Relaxed structures: Cmcm CaAg(010) on P4/mmm MnIr(110)

3 cells of CaAg(010) on 4 of MnIr(110), with [100] along [1-10]; the film is strained by +2.2% and −3.0% in the plane and +0.4% along its normal. The learned potential PET-MAD placed the film on the substrate, for up to three pairs of terminations. DFT then relaxed up to 6 Å on each side of the interface, with the rest of the substrate held and the rest of the film rigid, and the same atoms of each slab alone.

The strained slab of Cmcm CaAg(010) alone (18 Ag and 18 Ca atoms), relaxed in r2SCAN+rVV10:
36
Lattice="0 3.8584 0 -14.3928 0 0 0 0 28" pbc="T T F"
Ca -10.804 1.933 6.817
Ca -6.006 1.933 6.817
Ca -1.209 1.933 6.817
Ag -13.203 0.005 7.596
Ag -8.405 0.005 7.596
Ag -3.607 0.005 7.596
Ag -10.804 0.007 9.219
Ag -6.006 0.007 9.219
Ag -1.209 0.007 9.219
Ca -13.204 1.933 9.988
Ca -8.406 1.933 9.988
Ca -3.609 1.933 9.988
Ca -10.805 0.004 12.394
Ca -6.007 0.004 12.394
Ca -1.21 0.004 12.394
Ag -13.204 1.933 13.173
Ag -8.406 1.933 13.173
Ag -3.608 1.933 13.173
Ag -10.805 1.933 14.827
Ag -6.007 1.933 14.827
Ag -1.21 1.933 14.827
Ca -13.204 0.004 15.606
Ca -8.406 0.004 15.606
Ca -3.608 0.004 15.606
Ca -10.803 1.933 18.012
Ca -6.005 1.933 18.012
Ca -1.208 1.933 18.012
Ag -13.199 0.007 18.781
Ag -8.402 0.007 18.781
Ag -3.604 0.007 18.781
Ag -10.799 0.004 20.403
Ag -6.002 0.004 20.403
Ag -1.204 0.004 20.403
Ca -13.199 1.932 21.183
Ca -8.402 1.932 21.183
Ca -3.604 1.932 21.183
